Relaxed structures: Fm-3m Cu(111) on P3121 GaPO4(0001)

8 cells of Cu(111) on 2 of GaPO4(0001), with [10-1] along [1-210]; the film is strained by −4.1% and −4.1% in the plane and +2.5% along its normal. The learned potential PET-MAD placed the film on the substrate, for up to three pairs of terminations. DFT then relaxed up to 6 Å on each side of the interface, with the rest of the substrate held and the rest of the film rigid, and the same atoms of each slab alone.

The interface (Cu48Ga12O48P12), relaxed in r2SCAN+rVV10:
120
Lattice="2.4212 4.1936 0 -7.2635 4.1936 0 0 0 48" pbc="T T F"
O -1.464 2.099 7.294
O -3.895 6.525 7.547
O 0.728 1.826 8.576
P -0.837 1.949 8.592
Ga -5.223 7.281 8.562
O -1.665 5.71 8.662
P -3.115 5.874 8.753
O -3.901 4.631 9.218
O 1.206 4.619 9.233
O -1.217 2.87 9.778
O -3.678 7.025 9.854
Ga -0.253 4.249 10.472
Ga -5.021 4.179 10.563
O -6.046 5.518 11.246
O -1.23 5.543 11.246
O 0.737 3.635 11.95
O -4.097 3.656 12.044
P -3.514 2.301 12.433
P 1.329 2.301 12.433
O -2.047 2.497 12.826
O -4.468 6.691 12.826
O 0.598 1.702 13.639
O -1.823 5.895 13.639
Ga -1.096 1.898 14.272
Ga -3.517 6.092 14.272
O -4.194 4.527 14.905
O 0.649 4.527 14.905
O -1.139 3.021 15.718
O -3.56 7.215 15.718
P -5.078 4.194 16.11
P -0.236 4.194 16.11
O -5.982 5.366 16.503
O -1.139 5.366 16.503
O -4.194 3.86 17.316
O 0.649 3.86 17.316
Ga -3.517 2.295 17.949
Ga 1.325 2.295 17.949
O -1.823 2.492 18.582
O -4.244 6.685 18.582
O 0.374 1.696 19.395
O -2.047 5.89 19.395
P -1.093 1.893 19.788
P -3.514 6.086 19.788
O -4.077 4.718 20.18
O 0.765 4.718 20.18
O -1.246 2.825 20.993
O -3.667 7.018 20.993
Ga -5.071 4.194 21.626
Ga -0.229 4.194 21.626
O -6.089 5.562 22.259
O -1.246 5.562 22.259
O -4.077 3.67 23.072
O 0.765 3.67 23.072
P -3.543 2.293 23.478
P -5.926 6.493 23.472
O -2.07 2.479 23.893
O -4.468 6.707 23.886
O 0.601 1.669 24.665
O -1.87 5.889 24.669
Ga -1.108 1.722 25.229
Ga -3.537 6.145 25.374
O 0.784 4.262 25.782
O -4.29 4.601 25.942
O -1.114 2.879 26.746
O -3.494 7.191 26.852
P -0.043 4.027 27.063
P -4.982 4.16 27.249
O -0.873 5.294 27.334
O -5.744 5.207 28.018
O -3.846 3.645 28.193
O 0.833 3.654 28.216
Ga -2.411 2.428 28.349
Cu -5.523 5.52 30.003
Cu -0.707 1.366 30.217
Cu 0.55 3.451 30.156
Cu -4.292 3.433 30.303
Cu -4.304 7.623 30.312
Cu -3.084 5.533 30.394
Cu -1.845 3.422 30.48
Cu -0.662 5.529 30.499
Cu 0.511 2.071 32.236
Cu -5.545 4.182 32.326
Cu 1.702 4.176 32.318
Cu -4.361 6.261 32.359
Cu -0.682 4.148 32.498
Cu -3.124 4.157 32.46
Cu -1.917 6.274 32.462
Cu -1.893 2.056 32.551
Cu -6.831 4.912 34.446
Cu -4.417 4.911 34.507
Cu -1.989 4.91 34.55
Cu -5.623 7.004 34.464
Cu -3.209 7.011 34.498
Cu -3.2 2.81 34.569
Cu -0.76 2.804 34.572
Cu 0.446 4.895 34.578
Cu -0.791 1.421 36.648
Cu -4.422 3.518 36.648
Cu -2.001 3.518 36.648
Cu 0.42 3.518 36.648
Cu -5.633 5.614 36.648
Cu -3.212 5.614 36.648
Cu -0.791 5.614 36.648
Cu -4.422 7.711 36.648
Cu -2.005 2.111 38.731
Cu 0.416 2.111 38.731
Cu -5.637 4.208 38.731
Cu -3.216 4.208 38.731
Cu -0.795 4.208 38.731
Cu 1.626 4.208 38.731
Cu -4.427 6.305 38.731
Cu -2.005 6.305 38.731
Cu -3.216 2.811 40.82
Cu -0.795 2.811 40.82
Cu -6.848 4.908 40.82
Cu -4.427 4.908 40.82
Cu -2.006 4.908 40.82
Cu 0.416 4.908 40.82
Cu -5.637 7.005 40.82
Cu -3.216 7.005 40.82

The strained slab of Fm-3m Cu(111) alone (Cu48), relaxed in r2SCAN+rVV10:
48
Lattice="2.4212 4.1936 0 -7.2635 4.1936 0 0 0 24" pbc="T T F"
Cu -0.651 1.331 6.707
Cu -4.283 3.427 6.707
Cu -1.861 3.427 6.707
Cu 0.56 3.427 6.707
Cu -5.493 5.524 6.707
Cu -3.072 5.524 6.707
Cu -0.651 5.524 6.707
Cu -4.283 7.621 6.707
Cu -1.879 2.04 8.811
Cu 0.542 2.04 8.811
Cu -5.511 4.137 8.811
Cu -3.089 4.137 8.811
Cu -0.668 4.137 8.811
Cu 1.753 4.137 8.811
Cu -4.3 6.234 8.811
Cu -1.879 6.234 8.811
Cu -3.132 2.764 10.92
Cu -0.71 2.764 10.92
Cu -6.763 4.861 10.92
Cu -4.342 4.861 10.92
Cu -1.921 4.861 10.92
Cu 0.5 4.861 10.92
Cu -5.553 6.957 10.92
Cu -3.132 6.957 10.92
Cu -0.713 1.368 13.04
Cu -4.344 3.465 13.04
Cu -1.923 3.465 13.04
Cu 0.498 3.465 13.04
Cu -5.555 5.562 13.04
Cu -3.134 5.562 13.04
Cu -0.713 5.562 13.04
Cu -4.344 7.659 13.04
Cu -1.928 2.059 15.123
Cu 0.494 2.059 15.123
Cu -5.559 4.156 15.123
Cu -3.138 4.156 15.123
Cu -0.717 4.156 15.123
Cu 1.704 4.156 15.123
Cu -4.349 6.253 15.123
Cu -1.928 6.253 15.123
Cu -3.139 2.759 17.212
Cu -0.717 2.759 17.212
Cu -6.77 4.856 17.212
Cu -4.349 4.856 17.212
Cu -1.928 4.856 17.212
Cu 0.493 4.855 17.212
Cu -5.56 6.952 17.212
Cu -3.138 6.952 17.212
